Relaxed structures from a DFT study of Al on Ga's site at the extrinsic stacking fault on (0001) in GaN (P63mc)

They can include metastable forms and reference structures, such as a clean host or a free molecule. Learned potentials proposed many of the starting structures, and made any amorphous part.

A guest at one site (AlGa131N132), relaxed in r2SCAN:
264
Lattice="9.551 -5.5143 0 0 11.0286 0 0 0 28.5262" pbc="T T T"
N 4.776 -2.757 1.947
N 7.959 -2.757 1.947
N 0 0 1.947
N 3.184 0 1.947
N 6.368 0 1.947
N 1.592 2.757 1.947
N 4.776 2.757 1.947
N 7.96 2.757 1.947
N 0 5.514 1.947
N 3.184 5.514 1.947
N 6.368 5.514 1.947
N 1.592 8.271 1.947
Ga 6.368 -3.676 2.589
Ga 1.592 -0.919 2.588
Ga 4.776 -0.919 2.588
Ga 7.959 -0.919 2.589
Ga 0 1.838 2.588
Ga 3.184 1.838 2.588
Ga 6.368 1.838 2.589
Ga 1.592 4.595 2.588
Ga 4.776 4.595 2.589
Ga 7.96 4.595 2.588
Ga 0 7.352 2.589
Ga 3.184 7.352 2.589
N 6.367 -3.676 4.541
N 1.592 -0.919 4.54
N 4.776 -0.919 4.54
N 7.959 -0.919 4.541
N 0 1.838 4.54
N 3.184 1.838 4.54
N 6.368 1.838 4.541
N 1.592 4.595 4.54
N 4.776 4.595 4.541
N 7.96 4.595 4.54
N 0 7.352 4.541
N 3.184 7.352 4.541
Ga 4.776 -2.757 5.182
Ga 7.96 -2.757 5.182
Ga 0 0 5.181
Ga 3.184 0 5.181
Ga 6.367 0 5.182
Ga 1.592 2.757 5.181
Ga 4.776 2.757 5.182
Ga 7.96 2.758 5.182
Ga 0.001 5.514 5.182
Ga 3.184 5.514 5.182
Ga 6.368 5.514 5.182
Ga 1.592 8.271 5.182
N 4.775 -2.756 7.134
N 7.96 -2.757 7.133
N 0.001 0 7.133
N 3.183 0 7.133
N 6.366 0 7.134
N 1.592 2.756 7.133
N 4.776 2.757 7.133
N 7.96 2.758 7.134
N 0.001 5.513 7.134
N 3.183 5.513 7.134
N 6.369 5.514 7.134
N 1.592 8.271 7.133
Ga 6.367 -3.676 7.774
Ga 1.592 -0.919 7.775
Ga 4.774 -0.918 7.777
Ga 7.959 -0.919 7.774
Ga 0.001 1.838 7.775
Ga 3.184 1.838 7.775
Ga 6.368 1.839 7.774
Ga 1.592 4.593 7.777
Ga 4.777 4.595 7.774
Ga 7.962 4.596 7.777
Ga 0.001 7.352 7.774
Ga 3.184 7.352 7.774
N 6.366 -3.675 9.726
N 1.592 -0.92 9.726
N 4.771 -0.916 9.731
N 7.958 -0.919 9.726
N 0 1.838 9.726
N 3.185 1.838 9.726
N 6.369 1.839 9.726
N 1.592 4.589 9.731
N 4.778 4.596 9.726
N 7.965 4.598 9.731
N 0.001 7.35 9.726
N 3.184 7.35 9.726
Ga 4.774 -2.756 10.365
Ga 7.958 -2.757 10.364
Ga 0.006 0.003 10.375
Ga 3.179 0.003 10.375
Ga 6.366 0.001 10.365
Ga 1.592 2.751 10.375
Ga 4.777 2.758 10.364
Ga 7.962 2.758 10.365
Ga 0 5.512 10.365
Ga 3.184 5.512 10.365
Ga 6.369 5.516 10.365
Ga 1.592 8.27 10.364
N 4.771 -2.753 12.318
N 7.959 -2.757 12.317
N 0.042 0.024 12.335
N 3.142 0.024 12.335
N 6.362 0.002 12.318
N 1.592 2.709 12.335
N 4.777 2.757 12.317
N 7.964 2.761 12.318
N 0.001 5.508 12.318
N 3.183 5.508 12.318
N 6.374 5.516 12.318
N 1.592 8.271 12.317
Ga 7.97 -4.596 12.959
Ga 3.179 -1.828 12.959
Ga 6.367 -1.838 12.959
Al 1.592 0.919 12.96
Ga 4.765 0.918 12.959
Ga 7.96 0.919 12.959
Ga 0.006 3.667 12.959
Ga 3.178 3.667 12.959
Ga 6.368 3.676 12.959
Ga 1.592 6.433 12.959
Ga 4.776 6.433 12.959
Ga 0.005 9.2 12.959
N 7.96 -4.596 14.912
N 3.184 -1.837 14.912
N 6.368 -1.839 14.912
N 1.592 0.919 14.86
N 4.775 0.918 14.912
N 7.96 0.919 14.912
N 0.001 3.676 14.912
N 3.183 3.676 14.912
N 6.367 3.676 14.912
N 1.592 6.434 14.912
N 4.776 6.433 14.912
N 0 9.192 14.912
Ga 1.592 -0.912 15.545
Ga 0.007 1.834 15.545
Ga 3.178 1.834 15.545
Ga 6.369 -3.677 15.553
Ga 4.777 -0.92 15.554
Ga 7.961 -0.92 15.553
Ga 6.366 1.837 15.553
Ga 1.592 4.596 15.554
Ga 4.774 4.595 15.553
Ga 7.959 4.595 15.554
Ga 0 7.354 15.553
Ga 3.184 7.354 15.553
N 6.368 -3.677 17.506
N 1.592 -0.916 17.499
N 4.776 -0.919 17.507
N 7.96 -0.919 17.506
N 0.003 1.836 17.499
N 3.181 1.836 17.499
N 6.367 1.837 17.506
N 1.592 4.596 17.507
N 4.775 4.595 17.506
N 7.959 4.595 17.507
N 0 7.353 17.506
N 3.184 7.353 17.506
Ga 4.777 -2.757 18.15
Ga 7.962 -2.759 18.146
Ga 0 0 18.148
Ga 3.184 0 18.148
Ga 6.368 -0.001 18.15
Ga 1.592 2.757 18.148
Ga 4.774 2.756 18.146
Ga 7.959 2.757 18.15
Ga 0 5.515 18.15
Ga 3.184 5.515 18.15
Ga 6.367 5.514 18.15
Ga 1.592 8.274 18.146
N 4.776 -2.757 20.101
N 7.96 -2.758 20.099
N 0 0 20.099
N 3.184 0 20.099
N 6.368 0 20.101
N 1.592 2.757 20.099
N 4.775 2.756 20.099
N 7.959 2.757 20.101
N 0 5.514 20.101
N 3.184 5.514 20.101
N 6.367 5.514 20.101
N 1.592 8.272 20.099
Ga 6.368 -3.676 20.741
Ga 1.592 -0.919 20.741
Ga 4.776 -0.919 20.742
Ga 7.96 -0.92 20.741
Ga 0.001 1.838 20.741
Ga 3.184 1.838 20.741
Ga 6.367 1.838 20.741
Ga 1.592 4.595 20.742
Ga 4.775 4.595 20.741
Ga 7.96 4.595 20.742
Ga 0 7.353 20.741
Ga 3.184 7.353 20.741
N 6.368 -3.676 22.693
N 1.592 -0.919 22.693
N 4.776 -0.919 22.693
N 7.959 -0.919 22.693
N 0 1.838 22.693
N 3.184 1.838 22.693
N 6.367 1.838 22.693
N 1.592 4.595 22.693
N 4.776 4.595 22.693
N 7.96 4.595 22.693
N 0 7.352 22.693
N 3.184 7.352 22.693
Ga 4.776 -2.757 23.335
Ga 7.96 -2.757 23.335
Ga 0 0 23.335
Ga 3.184 0 23.335
Ga 6.368 0 23.335
Ga 1.592 2.757 23.335
Ga 4.776 2.757 23.335
Ga 7.959 2.757 23.335
Ga 0 5.514 23.335
Ga 3.184 5.514 23.335
Ga 6.368 5.514 23.335
Ga 1.592 8.271 23.335
N 4.776 -2.757 25.286
N 7.959 -2.757 25.286
N 0 0 25.286
N 3.184 0 25.286
N 6.368 0 25.286
N 1.592 2.757 25.287
N 4.776 2.757 25.286
N 7.959 2.757 25.286
N 0 5.514 25.286
N 3.184 5.514 25.286
N 6.368 5.514 25.286
N 1.592 8.271 25.286
Ga 6.368 -3.676 25.928
Ga 1.592 -0.919 25.928
Ga 4.776 -0.919 25.928
Ga 7.959 -0.919 25.928
Ga 0 1.838 25.928
Ga 3.184 1.838 25.928
Ga 6.368 1.838 25.928
Ga 1.592 4.595 25.928
Ga 4.776 4.595 25.928
Ga 7.959 4.595 25.928
Ga 0 7.352 25.928
Ga 3.184 7.352 25.928
N 6.368 -3.676 27.88
N 1.592 -0.919 27.88
N 4.776 -0.919 27.88
N 7.959 -0.919 27.88
N 0 1.838 27.88
N 3.184 1.838 27.88
N 6.368 1.838 27.88
N 1.592 4.595 27.88
N 4.776 4.595 27.88
N 7.959 4.595 27.88
N 0 7.352 27.88
N 3.184 7.352 27.88
Ga 4.776 -2.757 28.521
Ga 7.959 -2.757 28.521
Ga 0 0 28.521
Ga 3.184 0 28.521
Ga 6.368 0 28.521
Ga 1.592 2.757 28.521
Ga 4.776 2.757 28.521
Ga 7.959 2.757 28.521
Ga 0 5.514 28.521
Ga 3.184 5.514 28.521
Ga 6.368 5.514 28.521
Ga 1.592 8.271 28.521

A guest at one site (AlGa131N132), relaxed in r2SCAN:
264
Lattice="9.551 -5.5143 0 0 11.0286 0 0 0 28.5262" pbc="T T T"
N 4.776 -2.758 1.946
N 7.96 -2.758 1.946
N 0.001 0 1.946
N 3.184 0 1.946
N 6.368 0 1.946
N 1.593 2.757 1.946
N 4.776 2.757 1.946
N 7.96 2.757 1.946
N 0.001 5.514 1.946
N 3.184 5.514 1.946
N 6.368 5.514 1.946
N 1.593 8.271 1.946
Ga 6.368 -3.677 2.588
Ga 1.593 -0.92 2.587
Ga 4.776 -0.92 2.587
Ga 7.96 -0.919 2.587
Ga 0.001 1.838 2.587
Ga 3.184 1.838 2.587
Ga 6.368 1.838 2.587
Ga 1.593 4.595 2.587
Ga 4.776 4.595 2.587
Ga 7.96 4.595 2.587
Ga 0.001 7.352 2.588
Ga 3.184 7.352 2.587
N 6.368 -3.677 4.539
N 1.593 -0.92 4.539
N 4.776 -0.92 4.539
N 7.96 -0.919 4.539
N 0.001 1.838 4.539
N 3.184 1.838 4.539
N 6.368 1.838 4.539
N 1.593 4.595 4.539
N 4.776 4.595 4.539
N 7.96 4.595 4.539
N 0.001 7.352 4.539
N 3.184 7.352 4.539
Ga 4.776 -2.758 5.181
Ga 7.96 -2.757 5.181
Ga 0.001 0 5.181
Ga 3.184 0 5.181
Ga 6.368 0 5.181
Ga 1.593 2.757 5.181
Ga 4.776 2.757 5.181
Ga 7.96 2.757 5.181
Ga 0.001 5.514 5.181
Ga 3.184 5.514 5.181
Ga 6.368 5.514 5.181
Ga 1.593 8.271 5.181
N 4.776 -2.758 7.133
N 7.96 -2.757 7.133
N 0.001 0 7.132
N 3.184 0 7.132
N 6.368 0 7.132
N 1.593 2.757 7.132
N 4.776 2.757 7.132
N 7.96 2.757 7.133
N 0 5.514 7.133
N 3.184 5.513 7.132
N 6.368 5.514 7.133
N 1.593 8.271 7.133
Ga 6.368 -3.677 7.773
Ga 1.593 -0.919 7.774
Ga 4.776 -0.919 7.774
Ga 7.959 -0.919 7.774
Ga 0.001 1.838 7.774
Ga 3.184 1.838 7.774
Ga 6.368 1.838 7.774
Ga 1.593 4.595 7.774
Ga 4.776 4.595 7.774
Ga 7.961 4.595 7.774
Ga 0.001 7.352 7.773
Ga 3.184 7.351 7.774
N 6.368 -3.677 9.725
N 1.593 -0.92 9.726
N 4.776 -0.92 9.726
N 7.958 -0.918 9.727
N 0.001 1.838 9.726
N 3.184 1.838 9.726
N 6.368 1.838 9.726
N 1.592 4.595 9.726
N 4.777 4.595 9.726
N 7.962 4.596 9.727
N 3.184 7.35 9.727
N 0.001 7.352 9.725
Ga 4.776 -2.759 10.365
Ga 7.959 -2.757 10.365
Ga 0.003 0.001 10.368
Ga 3.184 0 10.366
Ga 6.366 0.001 10.368
Ga 1.593 2.757 10.366
Ga 4.776 2.757 10.366
Ga 7.961 2.757 10.365
Ga 0 5.514 10.365
Ga 3.184 5.511 10.368
Ga 6.369 5.514 10.365
Ga 1.593 8.27 10.365
N 7.958 -2.756 12.318
N 0.006 0.002 12.324
N 3.184 -0.001 12.319
N 6.363 0.003 12.324
N 9.55 0 12.318
N 1.592 2.757 12.319
N 4.777 2.757 12.319
N 7.961 2.758 12.318
N 3.184 5.508 12.324
N 6.37 5.514 12.318
N 1.593 8.269 12.318
N 4.776 8.269 12.318
Ga 7.961 -4.594 12.961
Ga 6.366 -1.838 12.961
Ga 1.598 0.922 12.97
Ga 4.771 0.922 12.971
Ga 7.958 0.92 12.961
Ga -0.001 3.676 12.96
Ga 3.184 3.67 12.97
Ga 6.369 3.676 12.96
Ga 1.592 6.431 12.961
Ga 4.776 6.431 12.961
Ga 0.003 9.191 12.961
Ga 3.184 9.189 12.96
N 7.966 -4.593 14.914
N 3.184 -1.84 14.912
N 6.363 -1.835 14.914
N 1.634 0.943 14.931
N 4.734 0.943 14.931
N 7.954 0.921 14.914
N 3.184 3.627 14.931
N 0 3.676 14.912
N 6.369 3.676 14.912
N 1.593 6.426 14.914
N 4.775 6.426 14.914
N 0.006 9.194 14.914
Ga 6.368 -3.677 15.554
Ga 1.597 -0.91 15.554
Ga 4.771 -0.91 15.554
Ga 7.959 -0.919 15.554
Ga 0.011 1.837 15.554
Al 3.184 1.837 15.557
Ga 6.357 1.837 15.554
Ga 1.598 4.585 15.554
Ga 4.77 4.585 15.554
Ga 7.96 4.595 15.554
Ga 0 7.352 15.555
Ga 3.184 7.351 15.554
N 6.368 -3.677 17.507
N 1.592 -0.919 17.507
N 4.776 -0.919 17.507
N 7.96 -0.92 17.507
N 0.001 1.837 17.507
N 3.184 1.838 17.456
N 6.367 1.837 17.507
N 1.593 4.594 17.507
N 4.775 4.594 17.507
N 7.959 4.594 17.507
N 0.001 7.352 17.507
N 3.184 7.353 17.507
Ga 4.776 -2.756 18.15
Ga 7.961 -2.758 18.149
Ga 3.184 0.007 18.142
Ga 1.599 2.753 18.142
Ga 4.77 2.753 18.142
Ga 7.959 2.756 18.15
Ga 0.002 5.513 18.15
Ga 6.367 5.513 18.149
Ga 1.592 8.272 18.15
Ga 6.369 -0.001 18.15
Ga 3.184 5.515 18.15
Ga 0 11.028 18.15
N 4.776 -2.757 20.101
N 7.96 -2.758 20.101
N 0 -0.001 20.101
N 3.184 0.003 20.094
N 6.368 -0.001 20.101
N 1.595 2.755 20.094
N 4.773 2.755 20.094
N 7.959 2.757 20.101
N 0.001 5.514 20.101
N 3.184 5.514 20.101
N 6.368 5.514 20.101
N 1.593 8.271 20.101
Ga 6.368 -3.677 20.742
Ga 1.593 -0.918 20.739
Ga 4.775 -0.918 20.739
Ga 7.96 -0.92 20.742
Ga 0.002 1.838 20.739
Ga 3.184 1.838 20.742
Ga 6.367 1.838 20.74
Ga 1.593 4.593 20.739
Ga 4.776 4.594 20.74
Ga 7.96 4.595 20.742
Ga 0.001 7.352 20.742
Ga 3.184 7.352 20.742
N 6.368 -3.677 22.693
N 1.593 -0.919 22.691
N 4.776 -0.919 22.691
N 7.96 -0.919 22.693
N 0.001 1.838 22.691
N 3.184 1.838 22.693
N 6.367 1.838 22.691
N 1.593 4.594 22.691
N 4.776 4.594 22.691
N 7.96 4.595 22.693
N 0.001 7.352 22.693
N 3.184 7.352 22.693
Ga 4.776 -2.757 23.334
Ga 7.96 -2.758 23.334
Ga 0.001 0 23.333
Ga 3.184 0 23.335
Ga 6.368 0 23.333
Ga 1.593 2.757 23.335
Ga 4.776 2.757 23.335
Ga 7.96 2.757 23.334
Ga 0.001 5.514 23.334
Ga 3.184 5.513 23.333
Ga 6.368 5.514 23.334
Ga 1.593 8.271 23.334
N 4.776 -2.757 25.286
N 7.96 -2.758 25.286
N 0.001 0 25.285
N 3.184 0 25.286
N 6.368 0 25.285
N 1.593 2.757 25.286
N 4.776 2.757 25.286
N 7.96 2.757 25.286
N 0.001 5.514 25.286
N 3.184 5.514 25.285
N 6.368 5.514 25.286
N 1.593 8.271 25.286
Ga 6.368 -3.677 25.927
Ga 1.593 -0.919 25.927
Ga 4.776 -0.919 25.927
Ga 7.96 -0.919 25.927
Ga 0.001 1.838 25.927
Ga 3.184 1.838 25.928
Ga 6.368 1.838 25.927
Ga 1.593 4.595 25.927
Ga 4.776 4.595 25.927
Ga 7.96 4.595 25.927
Ga 0.001 7.352 25.927
Ga 3.184 7.352 25.927
N 6.368 -3.677 27.879
N 1.593 -0.919 27.879
N 4.776 -0.919 27.879
N 7.96 -0.919 27.879
N 0.001 1.838 27.879
N 3.184 1.838 27.879
N 6.368 1.838 27.879
N 1.593 4.595 27.879
N 4.776 4.595 27.879
N 7.96 4.595 27.879
N 0.001 7.352 27.879
N 3.184 7.352 27.879
Ga 4.776 -2.758 28.52
Ga 7.96 -2.758 28.52
Ga 0.001 0 28.52
Ga 3.184 0 28.521
Ga 6.368 0 28.52
Ga 1.593 2.757 28.52
Ga 4.776 2.757 28.521
Ga 7.96 2.757 28.52
Ga 0.001 5.514 28.52
Ga 3.184 5.514 28.52
Ga 6.368 5.514 28.52
Ga 1.593 8.271 28.52

A guest at one site (AlGa131N132), relaxed in r2SCAN:
264
Lattice="9.551 -5.5143 0 0 11.0286 0 0 0 28.5262" pbc="T T T"
N 4.775 -2.757 1.949
N 7.959 -2.757 1.948
N 0 0 1.947
N 3.183 0 1.948
N 6.367 0 1.948
N 1.592 2.757 1.948
N 4.775 2.757 1.949
N 7.959 2.757 1.948
N 0 5.514 1.949
N 3.183 5.514 1.948
N 6.367 5.514 1.948
N 1.591 8.271 1.948
Ga 6.367 -3.676 2.59
Ga 1.592 -0.919 2.589
Ga 4.775 -0.919 2.59
Ga 7.959 -0.919 2.59
Ga 0 1.838 2.589
Ga 3.183 1.838 2.59
Ga 6.367 1.838 2.59
Ga 1.592 4.595 2.59
Ga 4.775 4.595 2.59
Ga 7.959 4.595 2.589
Ga 0 7.353 2.59
Ga 3.183 7.352 2.59
N 6.368 -3.677 4.542
N 1.592 -0.919 4.54
N 4.775 -0.919 4.542
N 7.959 -0.92 4.542
N 0 1.838 4.54
N 3.183 1.838 4.542
N 6.368 1.838 4.542
N 1.592 4.594 4.542
N 4.776 4.596 4.542
N 7.959 4.595 4.54
N 0 7.353 4.542
N 3.183 7.353 4.542
Ga 4.775 -2.757 5.182
Ga 7.96 -2.758 5.184
Ga 0 0 5.181
Ga 3.182 -0.001 5.184
Ga 6.367 0 5.183
Ga 1.59 2.756 5.184
Ga 4.775 2.757 5.182
Ga 7.959 2.759 5.184
Ga 0 5.514 5.182
Ga 3.183 5.514 5.183
Ga 6.369 5.514 5.184
Ga 1.591 8.273 5.184
N 4.776 -2.757 7.133
N 7.961 -2.759 7.137
N 0 0 7.129
N 3.181 -0.001 7.137
N 6.367 0 7.134
N 1.589 2.755 7.137
N 4.775 2.757 7.133
N 7.959 2.76 7.137
N 0 5.514 7.133
N 3.183 5.514 7.134
N 6.37 5.513 7.137
N 1.591 8.274 7.137
Ga 6.367 -3.676 7.775
Ga 1.587 -0.917 7.783
Ga 4.774 -0.919 7.775
Ga 7.959 -0.92 7.775
Ga 0 1.833 7.783
Ga 3.184 1.838 7.775
Ga 6.368 1.839 7.775
Ga 1.591 4.594 7.775
Ga 4.776 4.595 7.775
Ga 7.963 4.598 7.783
Ga 0 7.352 7.775
Ga 3.183 7.353 7.775
N 6.367 -3.676 9.725
N 1.552 -0.896 9.74
N 4.77 -0.918 9.726
N 7.96 -0.925 9.726
N 0 1.792 9.74
N 3.184 1.838 9.725
N 6.371 1.842 9.726
N 1.59 4.59 9.726
N 4.781 4.597 9.726
N 7.999 4.618 9.74
N 0 7.352 9.725
N 3.179 7.356 9.726
Ga 4.775 -2.757 10.365
Ga 7.965 -2.765 10.363
Al 0 0 10.357
Ga 3.173 -0.001 10.363
Ga 6.367 0 10.363
Ga 1.585 2.749 10.363
Ga 4.775 2.757 10.365
Ga 7.963 2.767 10.363
Ga 0 5.514 10.365
Ga 3.183 5.514 10.363
Ga 6.377 5.513 10.363
Ga 1.588 8.281 10.363
N 4.776 -2.758 12.317
N 7.96 -2.757 12.316
N 0 0 12.26
N 3.183 -0.001 12.316
N 6.367 0 12.316
N 1.59 2.757 12.316
N 4.774 2.757 12.317
N 7.958 2.758 12.316
N 0 5.515 12.317
N 3.183 5.514 12.316
N 6.368 5.513 12.316
N 1.592 8.273 12.316
Ga 7.966 -4.599 12.948
Ga 1.584 0.915 12.948
Ga 0 9.199 12.948
Ga 3.184 -1.839 12.959
Ga 6.369 -1.839 12.958
Ga 4.774 0.918 12.958
Ga 7.959 0.921 12.958
Ga 0 3.677 12.959
Ga 3.182 3.675 12.958
Ga 6.366 3.676 12.959
Ga 1.592 6.435 12.958
Ga 4.777 6.432 12.958
N 7.962 -4.597 14.903
N 3.184 -1.839 14.912
N 6.368 -1.838 14.911
N 1.588 0.917 14.903
N 4.775 0.918 14.911
N 7.959 0.92 14.911
N 0 3.677 14.912
N 3.182 3.676 14.911
N 6.366 3.676 14.912
N 1.592 6.434 14.911
N 4.776 6.432 14.911
N 0 9.194 14.903
Ga 6.37 -3.678 15.549
Ga 3.181 1.836 15.549
Ga 0 7.355 15.549
Ga 1.591 -0.919 15.55
Ga 4.776 -0.92 15.553
Ga 7.959 -0.918 15.553
Ga 0 1.838 15.55
Ga 6.366 1.838 15.553
Ga 1.591 4.596 15.553
Ga 4.774 4.594 15.553
Ga 7.959 4.595 15.55
Ga 3.184 7.352 15.553
N 6.368 -3.677 17.504
N 1.591 -0.919 17.504
N 4.776 -0.92 17.507
N 7.959 -0.919 17.507
N 0 1.838 17.504
N 3.182 1.837 17.504
N 6.367 1.838 17.507
N 1.591 4.596 17.507
N 4.775 4.595 17.507
N 7.959 4.595 17.504
N 0 7.354 17.504
N 3.184 7.352 17.507
Ga 4.776 -2.758 18.149
Ga 7.959 -2.757 18.149
Ga 0 0 18.149
Ga 3.183 0 18.149
Ga 1.591 2.757 18.149
Ga 4.774 2.756 18.149
Ga 7.959 2.757 18.149
Ga 0 5.515 18.149
Ga 6.367 5.514 18.149
Ga 1.592 8.272 18.149
Ga 6.367 0 18.15
Ga 3.183 5.514 18.15
N 4.776 -2.758 20.101
N 7.959 -2.757 20.101
N 0 0 20.101
N 3.183 0 20.101
N 6.367 0 20.102
N 1.591 2.757 20.101
N 4.775 2.757 20.101
N 7.959 2.757 20.101
N 0 5.515 20.101
N 3.183 5.514 20.102
N 6.367 5.514 20.101
N 1.591 8.271 20.101
Ga 6.367 -3.676 20.742
Ga 1.591 -0.919 20.742
Ga 4.775 -0.919 20.742
Ga 7.959 -0.919 20.742
Ga 0 1.838 20.742
Ga 3.183 1.838 20.743
Ga 6.367 1.838 20.742
Ga 1.591 4.595 20.742
Ga 4.775 4.595 20.742
Ga 7.959 4.595 20.742
Ga 0 7.353 20.742
Ga 3.183 7.352 20.742
N 6.367 -3.676 22.694
N 1.591 -0.919 22.694
N 4.775 -0.919 22.694
N 7.959 -0.919 22.694
N 0 1.838 22.694
N 3.183 1.838 22.694
N 6.367 1.838 22.694
N 1.591 4.595 22.694
N 4.775 4.595 22.694
N 7.959 4.595 22.694
N 0 7.352 22.694
N 3.183 7.352 22.694
Ga 4.775 -2.757 23.336
Ga 7.959 -2.757 23.336
Ga 0 0 23.336
Ga 3.183 0 23.336
Ga 6.367 0 23.336
Ga 1.591 2.757 23.336
Ga 4.775 2.757 23.336
Ga 7.959 2.757 23.336
Ga 0 5.514 23.336
Ga 3.183 5.514 23.336
Ga 6.367 5.514 23.336
Ga 1.591 8.271 23.336
N 4.775 -2.757 25.287
N 7.959 -2.757 25.287
N 0 0 25.287
N 3.183 0 25.287
N 6.367 0 25.287
N 1.591 2.757 25.287
N 4.775 2.757 25.287
N 7.959 2.757 25.287
N 0 5.514 25.287
N 3.183 5.514 25.287
N 6.367 5.514 25.287
N 1.591 8.271 25.287
Ga 6.367 -3.676 25.929
Ga 1.592 -0.919 25.929
Ga 4.775 -0.919 25.929
Ga 7.959 -0.919 25.929
Ga 0 1.838 25.929
Ga 3.183 1.838 25.929
Ga 6.367 1.838 25.929
Ga 1.591 4.595 25.929
Ga 4.775 4.595 25.929
Ga 7.959 4.595 25.929
Ga 0 7.352 25.929
Ga 3.183 7.352 25.929
N 6.367 -3.676 27.881
N 1.592 -0.919 27.881
N 4.775 -0.919 27.881
N 7.959 -0.919 27.881
N 0 1.838 27.881
N 3.183 1.838 27.881
N 6.367 1.838 27.881
N 1.591 4.595 27.881
N 4.775 4.595 27.881
N 7.959 4.595 27.881
N 0 7.352 27.881
N 3.183 7.352 27.881
Ga 4.775 -2.757 28.523
Ga 7.959 -2.757 28.522
Ga 0 0 28.522
Ga 3.183 0 28.522
Ga 6.367 0 28.523
Ga 1.592 2.757 28.522
Ga 4.775 2.757 28.523
Ga 7.959 2.757 28.522
Ga 0 5.514 28.523
Ga 3.183 5.514 28.523
Ga 6.367 5.514 28.522
Ga 1.591 8.271 28.522
